Relaxed surfaces of Ba3BiO (Pm-3m)

Miller indices refer to the conventional cell with roughly a = 5.5 Å. A slab's termination, or an adsorbate's site, needn't be the most stable one. Unless it was free, the lattice is the bulk crystal's, which may come from another functional.

A (110) slab with Ba4O2 beyond the crystal's formula (22 Ba, 6 Bi and 8 O atoms), relaxed in r2SCAN+rVV10:
36
Lattice="9.3733 0 0 3.1244 8.8372 0 0 0 31.1065" pbc="T T F"
Ba 1.088 0.052 8.429
Ba 6.661 5.419 8.426
O 4.64 6.592 8.487
Ba 2.855 5.333 9.604
Ba 5.991 0.922 9.881
Ba 2.958 2.173 11.764
Bi 5.996 4.236 11.818
Ba 9.283 6.483 11.763
Bi 12.242 8.659 11.817
O 4.764 0.054 11.928
O 1.575 4.427 11.963
Ba 9.107 3.125 13.202
Ba 6.027 7.576 13.165
Ba 2.98 5.421 13.829
Ba 6.087 0.99 13.888
Bi 3.124 2.209 15.553
O 7.811 2.209 15.553
Ba 6.236 4.436 15.553
O 4.687 6.628 15.553
Bi 9.373 6.628 15.553
Ba 3.137 8.82 15.553
Ba 9.535 3.428 17.218
Ba 6.394 7.835 17.278
Ba 6.516 1.293 17.905
Ba 3.346 5.68 17.942
O 7.799 8.829 19.143
O 10.859 4.364 19.178
Bi 0.253 0.182 19.289
Ba 3.291 2.246 19.343
Bi 6.505 4.597 19.289
Ba 9.463 6.773 19.344
Ba 9.631 3.497 21.226
Ba 6.518 7.923 21.502
O 4.733 6.664 22.62
Ba 5.161 4.367 22.678
Ba 12.085 7.837 22.68

A (110) slab with Ba6O4 beyond the crystal's formula (18 Ba, 4 Bi and 8 O atoms), relaxed in r2SCAN+rVV10:
30
Lattice="7.6533 0 0 0 10.8234 0 0 0 27.2799" pbc="T T F"
Ba 0 0 7.261
O 0 2.14 8.359
O 0 8.684 8.359
Ba 1.889 2.893 9.524
Ba 5.764 2.893 9.524
Ba 1.889 7.931 9.524
Ba 5.764 7.931 9.524
Ba 3.827 0 11.565
Bi 0 0 11.821
O 3.827 2.693 11.761
Bi 0 5.412 11.761
Ba 3.827 5.412 11.839
O 3.827 8.13 11.761
Ba 1.913 2.601 13.64
Ba 5.74 2.601 13.64
Ba 1.913 8.223 13.64
Ba 5.74 8.223 13.64
Ba 0 5.412 15.441
Bi 3.827 0 15.459
O 0 2.693 15.518
Bi 3.827 5.412 15.519
O 0 8.13 15.518
Ba 0 0 15.714
Ba 1.937 2.893 17.756
Ba 5.716 2.893 17.756
Ba 1.937 7.931 17.756
Ba 5.716 7.931 17.756
O 3.827 2.14 18.921
O 3.827 8.684 18.921
Ba 3.827 0 20.019

A (110) slab with Ba4O2 beyond the crystal's formula (22 Ba, 6 Bi and 8 O atoms), relaxed in r2SCAN+rVV10:
36
Lattice="5.4117 0 0 0 15.3065 0 0 0 31.1065" pbc="T T F"
Ba 0 0.213 7.835
O 2.706 0.285 8.324
Ba 2.706 2.471 9.454
Ba 2.706 13.574 9.692
Ba 2.706 9.284 9.925
Ba 0 4.1 11.574
O 2.706 11.281 11.63
Bi 0 0.026 11.696
Ba 0 11.499 11.662
O 2.706 3.791 11.856
Bi 0 7.814 11.922
Ba 2.706 1.926 13.539
Ba 2.706 5.831 13.505
Ba 2.706 13.385 13.587
Ba 2.706 9.652 13.768
Ba 0 0.042 15.464
O 2.706 15.251 15.49
Bi 0 3.827 15.553
Ba 0 7.611 15.642
O 2.706 7.709 15.617
Bi 0 11.48 15.553
Ba 2.706 13.308 17.339
Ba 2.706 9.574 17.52
Ba 2.706 1.823 17.602
Ba 2.706 5.727 17.568
Bi 0 15.146 19.185
O 2.706 3.862 19.251
Bi 0 7.627 19.41
Ba 0 11.461 19.444
Ba 0 3.553 19.533
O 2.706 11.679 19.477
Ba 2.706 13.676 21.182
Ba 2.706 9.385 21.415
Ba 2.706 5.182 21.653
O 2.706 7.369 22.783
Ba 0 7.44 23.272

A (110) slab (12 Ba, 4 Bi and 4 O atoms), relaxed in r2SCAN+rVV10:
20
Lattice="5.4117 0 0 0 7.6533 0 0 0 31.1065" pbc="T T F"
Ba 2.706 2.105 8.035
Ba 0 7.342 9.51
O 2.706 0.226 9.771
Bi 0 3.611 9.991
Ba 2.706 5.601 11.531
Ba 2.706 1.741 11.813
O 2.706 3.843 13.635
Bi 0 7.58 13.607
Ba 0 3.817 13.659
Ba 2.706 1.913 15.553
Ba 2.706 5.74 15.553
Ba 0 0.009 17.448
Bi 0 3.9 17.5
O 2.706 7.637 17.472
Ba 2.706 2.086 19.293
Ba 2.706 5.879 19.576
Bi 0 0.215 21.115
O 2.706 3.601 21.336
Ba 0 4.137 21.597
Ba 2.706 1.722 23.071

A (110) slab with Ba2O2 beyond the crystal's formula (20 Ba, 6 Bi and 8 O atoms), relaxed in r2SCAN+rVV10:
34
Lattice="5.4117 0 0 0 15.3065 0 0 0 31.1065" pbc="T T F"
Ba 0 0 7.891
O 2.706 0 8.355
Ba 2.706 2.106 9.611
Ba 2.706 13.201 9.611
Ba 0 4.096 11.469
Ba 0 11.21 11.469
Bi 0 0 11.736
O 2.706 3.711 11.836
O 2.706 11.596 11.836
Bi 0 7.653 12.052
Ba 2.706 5.787 13.459
Ba 2.706 9.519 13.459
Ba 2.706 1.93 13.601
Ba 2.706 13.377 13.601
Ba 0 0 15.502
O 2.706 7.653 15.537
O 2.706 0 15.569
Bi 0 3.827 15.553
Ba 0 7.653 15.604
Bi 0 11.48 15.553
Ba 2.706 5.723 17.505
Ba 2.706 9.583 17.505
Ba 2.706 1.866 17.647
Ba 2.706 13.441 17.647
Bi 0 0 19.055
O 2.706 3.943 19.27
O 2.706 11.364 19.27
Bi 0 7.653 19.371
Ba 0 3.557 19.637
Ba 0 11.75 19.637
Ba 2.706 5.547 21.496
Ba 2.706 9.759 21.496
O 2.706 7.653 22.751
Ba 0 7.653 23.216

A (110) slab with BaBiO beyond the crystal's formula (16 Ba, 6 Bi and 6 O atoms), relaxed in r2SCAN+rVV10:
28
Lattice="7.6533 0 0 0 10.8234 0 0 0 27.2799" pbc="T T F"
Ba 1.597 8.118 8.178
Ba 3.898 0.267 9.382
Ba 3.898 5.144 9.382
O 3.492 8.118 9.785
Bi 0.143 5.482 10.002
Bi 0.143 10.753 10.002
O 3.955 2.706 10.058
Ba 5.723 8.118 11.348
Ba 6.034 2.706 11.435
Ba 2.064 2.706 11.777
Ba 2.034 8.118 11.894
Ba 0 0 13.64
Bi 3.827 0 13.64
Ba 0 5.412 13.64
Bi 3.827 5.412 13.64
O 7.575 8.118 13.627
O 0.079 2.706 13.653
Ba 5.619 2.706 15.386
Ba 5.589 8.118 15.503
Ba 1.619 8.118 15.845
Ba 1.931 2.706 15.932
O 3.698 8.118 17.222
Bi 7.511 0.07 17.278
Bi 7.511 5.341 17.278
O 4.161 2.706 17.495
Ba 3.755 5.679 17.898
Ba 3.755 10.556 17.898
Ba 6.056 2.706 19.102

A (110) slab with Ba4O2 beyond the crystal's formula (10 Ba, 2 Bi and 4 O atoms), relaxed in r2SCAN+rVV10:
16
Lattice="5.4117 0 0 0 7.6533 0 0 0 27.2799" pbc="T T F"
Ba 0 0 7.647
O 2.706 0 8.204
Ba 2.706 1.938 9.684
Ba 2.706 5.715 9.684
Bi 0 0 11.673
Ba 0 3.827 11.766
O 2.706 3.827 11.788
Ba 2.706 1.913 13.64
Ba 2.706 5.74 13.64
Ba 0 0 15.514
O 2.706 0 15.492
Bi 0 3.827 15.607
Ba 2.706 1.888 17.596
Ba 2.706 5.765 17.596
O 2.706 3.827 19.076
Ba 0 3.827 19.633

A (110) slab with Ba6O2 beyond the crystal's formula (18 Ba, 4 Bi and 6 O atoms), relaxed in r2SCAN+rVV10:
28
Lattice="7.6533 0 0 0 10.8234 0 0 0 27.2799" pbc="T T F"
Ba 5.809 2.797 8.004
Ba 5.809 8.026 8.004
Ba 3.415 0 9.436
Ba 3.43 5.412 9.493
O 4.009 2.667 9.773
O 4.009 8.157 9.773
Bi 7.408 5.412 9.982
Ba 1.789 2.708 11.526
Ba 1.789 8.116 11.526
Ba 5.541 2.734 11.848
Ba 5.541 8.089 11.848
Ba 0 0 13.64
Bi 3.827 0 13.64
O 0 2.701 13.64
Ba 0 5.412 13.64
Bi 3.827 5.412 13.64
O 0 8.123 13.64
Ba 2.112 2.734 15.432
Ba 2.112 8.089 15.432
Ba 5.864 2.708 15.754
Ba 5.864 8.116 15.754
Bi 0.245 5.412 17.298
O 3.644 2.667 17.507
O 3.644 8.157 17.507
Ba 4.238 0 17.844
Ba 4.224 5.412 17.787
Ba 1.844 2.797 19.276
Ba 1.844 8.026 19.276

A (110) slab with Ba2 beyond the crystal's formula (20 Ba, 6 Bi and 6 O atoms), relaxed in r2SCAN+rVV10:
32
Lattice="5.4117 0 0 0 15.3065 0 0 0 27.2799" pbc="T T F"
Ba 2.706 13.638 7.681
Ba 2.706 9.321 7.864
Ba 2.706 2.365 7.985
O 2.706 0.038 9.591
Ba 0 7.337 9.673
Ba 0 0.028 9.839
O 2.706 7.819 9.845
Bi 0 11.473 9.753
Bi 0 3.665 10.008
Ba 2.706 5.631 11.583
Ba 2.706 13.28 11.578
Ba 2.706 9.518 11.766
Ba 2.706 1.775 11.875
Bi 0 0 13.64
O 2.706 3.781 13.644
Bi 0 7.653 13.64
Ba 0 11.491 13.599
O 2.706 11.525 13.636
Ba 0 3.816 13.68
Ba 2.706 13.531 15.405
Ba 2.706 5.788 15.513
Ba 2.706 2.027 15.702
Ba 2.706 9.675 15.697
Bi 0 11.641 17.272
O 2.706 7.488 17.435
Ba 0 15.279 17.441
Bi 0 3.834 17.527
Ba 0 7.97 17.607
O 2.706 15.269 17.689
Ba 2.706 12.942 19.294
Ba 2.706 5.986 19.416
Ba 2.706 1.668 19.599
